Relaxed structures: Fm-3m Rh2P(110) on Pmc21 AlGaN2(100) [wurtzite (11-20)]

4 cells of Rh2P(110) on 3 of AlGaN2(100), with [001] along [010]; the film is strained by −1.1% and −1.8% in the plane and +1.7% along its normal. The learned potential PET-MAD placed the film on the substrate, for up to three pairs of terminations. DFT then relaxed up to 6 Å on each side of the interface, with the rest of the substrate held and the rest of the film rigid, and the same atoms of each slab alone.

The strained slab of Fm-3m Rh2P(110) alone (24 P and 48 Rh atoms), relaxed in r2SCAN+rVV10:
72
Lattice="0 5.4351 0 -15.2632 0 0 0 0 23.04" pbc="T T F"
P -14.127 0 6.619
P -10.311 0 6.619
P -6.495 0 6.619
P -2.679 0 6.619
Rh -12.219 1.367 6.623
Rh -8.403 1.367 6.623
Rh -4.587 1.368 6.623
Rh -0.771 1.367 6.623
Rh -12.219 4.067 6.623
Rh -8.403 4.067 6.623
Rh -4.587 4.068 6.622
Rh -0.771 4.067 6.623
P -12.219 2.717 8.536
P -8.403 2.717 8.536
P -4.587 2.717 8.536
P -0.771 2.717 8.536
Rh -14.127 1.354 8.567
Rh -10.311 1.354 8.567
Rh -6.495 1.353 8.567
Rh -2.679 1.353 8.567
Rh -14.127 4.081 8.567
Rh -10.311 4.081 8.567
Rh -6.495 4.08 8.567
Rh -2.679 4.08 8.567
Rh -12.219 1.366 10.529
Rh -8.403 1.366 10.529
Rh -4.588 1.366 10.529
Rh -0.771 1.366 10.529
Rh -12.219 4.068 10.529
Rh -8.403 4.067 10.529
Rh -4.587 4.067 10.529
Rh -0.771 4.067 10.529
P -14.127 5.434 10.527
P -10.311 5.434 10.526
P -6.495 5.434 10.526
P -2.679 5.434 10.526
Rh -14.127 1.349 12.502
Rh -10.312 1.349 12.502
Rh -6.496 1.349 12.502
Rh -2.68 1.349 12.502
P -12.219 2.717 12.497
P -8.403 2.717 12.497
P -4.588 2.717 12.497
P -0.772 2.717 12.497
Rh -14.127 4.082 12.502
Rh -10.311 4.082 12.502
Rh -6.495 4.082 12.502
Rh -2.679 4.082 12.502
Rh -12.219 1.359 14.445
Rh -8.404 1.359 14.445
Rh -4.588 1.359 14.445
Rh -0.772 1.359 14.445
Rh -12.22 4.074 14.445
Rh -8.404 4.074 14.445
Rh -4.588 4.074 14.445
Rh -0.772 4.074 14.445
P -14.127 0 14.483
P -10.312 0 14.483
P -6.496 0 14.483
P -2.68 0 14.483
Rh -14.127 1.347 16.393
Rh -10.312 1.347 16.393
Rh -6.496 1.347 16.393
Rh -2.68 1.347 16.393
P -12.218 2.718 16.361
P -8.402 2.718 16.361
P -4.587 2.718 16.361
P -0.771 2.718 16.361
Rh -14.127 4.087 16.394
Rh -10.311 4.087 16.394
Rh -6.495 4.087 16.394
Rh -2.679 4.087 16.394

The interface (36 Al, 36 Ga, 72 N, 24 P and 48 Rh atoms), relaxed in r2SCAN+rVV10:
216
Lattice="0 5.4351 0 -15.2632 0 0 0 0 43.2" pbc="T T F"
N -12.029 1.844 7.052
N -6.941 1.844 7.052
N -1.853 1.844 7.052
N -14.574 3.591 7.052
N -9.486 3.591 7.052
N -4.398 3.591 7.052
Al -10.269 1.993 7.264
Al -5.181 1.993 7.264
Al -0.094 1.993 7.264
Al -12.814 3.441 7.267
Al -7.726 3.441 7.267
Al -2.639 3.441 7.267
N -14.666 0.937 8.62
Ga -12.71 0.9 8.568
N -9.578 0.937 8.62
Ga -7.622 0.9 8.568
N -4.49 0.937 8.62
Ga -2.534 0.9 8.568
Ga -15.253 4.534 8.569
N -12.123 4.497 8.622
Ga -10.166 4.534 8.569
N -7.035 4.497 8.622
Ga -5.078 4.534 8.569
N -1.947 4.497 8.622
Al -15.261 1.819 10.21
N -12.069 1.841 10.186
Al -10.173 1.819 10.21
N -6.981 1.841 10.186
Al -5.085 1.819 10.21
N -1.893 1.841 10.186
N -14.613 3.593 10.186
Al -12.718 3.615 10.211
N -9.526 3.593 10.186
Al -7.63 3.615 10.211
N -4.438 3.593 10.186
Al -2.542 3.615 10.211
N -14.675 0.94 11.764
Ga -12.716 0.913 11.76
N -9.587 0.94 11.764
Ga -7.629 0.913 11.76
N -4.5 0.94 11.764
Ga -2.541 0.913 11.76
Ga -15.26 4.521 11.76
N -12.131 4.494 11.764
Ga -10.172 4.521 11.76
N -7.043 4.494 11.764
Ga -5.084 4.521 11.76
N -1.956 4.494 11.764
Al -10.176 1.816 13.329
Al -5.088 1.816 13.329
Al 0 1.816 13.329
N -12.064 1.854 13.329
N -6.976 1.854 13.329
N -1.889 1.854 13.329
N -14.608 3.581 13.329
Al -12.72 3.619 13.329
N -9.52 3.581 13.329
Al -7.632 3.619 13.329
N -4.433 3.581 13.329
Al -2.544 3.619 13.329
N -14.683 0.944 14.899
Ga -12.722 0.915 14.899
N -9.595 0.944 14.899
Ga -7.634 0.915 14.899
N -4.507 0.944 14.899
Ga -2.546 0.915 14.899
N -12.139 4.491 14.899
Ga -10.178 4.52 14.899
N -7.051 4.491 14.899
Ga -5.09 4.52 14.899
N -1.963 4.491 14.899
Ga -0.002 4.52 14.899
Al -10.176 1.816 16.47
Al -5.088 1.816 16.47
Al 0 1.816 16.47
N -12.064 1.854 16.47
N -6.976 1.854 16.47
N -1.889 1.854 16.47
N -14.608 3.581 16.47
Al -12.72 3.619 16.47
N -9.52 3.581 16.47
Al -7.632 3.619 16.47
N -4.433 3.581 16.47
Al -2.544 3.619 16.47
N -14.683 0.944 18.041
Ga -12.722 0.915 18.041
N -9.595 0.944 18.041
Ga -7.634 0.915 18.041
N -4.507 0.944 18.041
Ga -2.546 0.915 18.041
N -12.139 4.491 18.041
Ga -10.178 4.52 18.041
N -7.051 4.491 18.041
Ga -5.09 4.52 18.041
N -1.963 4.491 18.041
Ga -0.002 4.52 18.041
Al -10.18 1.823 19.614
Al -5.088 1.813 19.608
N -1.892 1.844 19.614
Al -0.002 1.816 19.608
N -12.071 1.854 19.616
N -6.98 1.853 19.603
N -14.611 3.582 19.603
Al -12.72 3.622 19.608
N -9.524 3.591 19.614
Al -7.634 3.619 19.608
N -4.439 3.581 19.616
Al -2.549 3.612 19.614
N -14.687 0.944 21.18
Ga -12.726 0.924 21.191
Ga -7.642 0.908 21.15
N -4.503 0.926 21.164
Ga -2.553 0.896 21.177
N -9.598 0.96 21.193
N -12.135 4.509 21.164
Ga -10.184 4.539 21.177
N -7.056 4.491 21.18
Ga -5.094 4.511 21.191
N -1.966 4.475 21.193
Ga -0.011 4.527 21.15
Al -5.057 1.802 22.744
N -1.909 1.839 22.749
Al -0.031 1.835 22.745
N -6.935 1.87 22.7
N -14.566 3.565 22.7
Al -12.689 3.633 22.744
N -9.54 3.596 22.749
Al -7.663 3.6 22.745
Al -10.186 1.845 22.786
N -12.069 1.873 22.766
N -4.437 3.562 22.765
Al -2.555 3.59 22.786
Ga -7.605 0.824 24.111
Ga -15.237 4.611 24.111
N -4.449 0.823 24.207
N -12.081 4.612 24.208
Ga -2.525 0.823 24.302
N -14.737 0.969 24.29
Ga -12.794 0.961 24.322
N -9.488 0.956 24.263
N -7.105 4.466 24.29
Ga -5.162 4.474 24.322
N -1.857 4.479 24.263
Ga -10.157 4.611 24.302
Rh -0.797 1.356 26.197
Rh -8.429 4.079 26.197
Rh -4.694 1.149 26.289
Rh -8.534 1.328 26.32
Rh -0.902 4.107 26.319
Rh -12.326 4.286 26.289
P -6.601 2.584 26.483
P -2.705 2.637 26.474
P -10.337 2.798 26.474
P -14.232 2.851 26.483
Rh -12.291 1.648 26.595
Rh -4.66 3.786 26.594
P -12.305 0.046 28.332
P -0.854 0.017 28.312
Rh -2.743 1.341 28.321
Rh -10.375 4.094 28.321
P -8.486 5.418 28.312
P -4.674 5.389 28.332
Rh -6.591 1.32 28.357
Rh -14.268 1.386 28.374
Rh -10.348 1.363 28.41
Rh -6.636 4.049 28.374
Rh -14.223 4.114 28.357
Rh -2.716 4.071 28.41
Rh -8.472 1.346 30.347
Rh -4.661 1.338 30.315
Rh -12.312 1.367 30.326
Rh -0.869 1.359 30.335
P -14.213 2.727 30.337
P -10.393 2.718 30.339
P -6.582 2.707 30.337
P -2.761 2.716 30.339
Rh -12.293 4.096 30.316
Rh -8.5 4.076 30.335
Rh -4.681 4.068 30.326
Rh -0.84 4.089 30.347
P -12.302 0 32.305
P -8.486 0 32.305
P -4.67 0 32.305
P -0.855 0 32.305
Rh -14.209 1.365 32.31
Rh -10.394 1.365 32.31
Rh -6.578 1.365 32.31
Rh -2.762 1.365 32.31
Rh -14.21 4.067 32.31
Rh -10.394 4.067 32.31
Rh -6.579 4.067 32.31
Rh -2.763 4.067 32.31
Rh -12.303 1.356 34.252
Rh -8.487 1.356 34.252
Rh -4.671 1.356 34.252
Rh -0.855 1.356 34.252
P -14.21 2.717 34.29
P -10.394 2.717 34.29
P -6.578 2.717 34.29
P -2.763 2.717 34.29
Rh -12.302 4.077 34.252
Rh -8.486 4.077 34.252
Rh -4.67 4.077 34.252
Rh -0.855 4.077 34.252
P -12.301 0.001 36.169
P -8.485 0.001 36.169
P -4.669 0.001 36.169
P -0.853 0.001 36.169
Rh -14.209 1.37 36.201
Rh -10.393 1.37 36.201
Rh -6.577 1.37 36.201
Rh -2.762 1.37 36.201
Rh -14.21 4.064 36.201
Rh -10.394 4.064 36.201
Rh -6.579 4.064 36.201
Rh -2.763 4.064 36.201
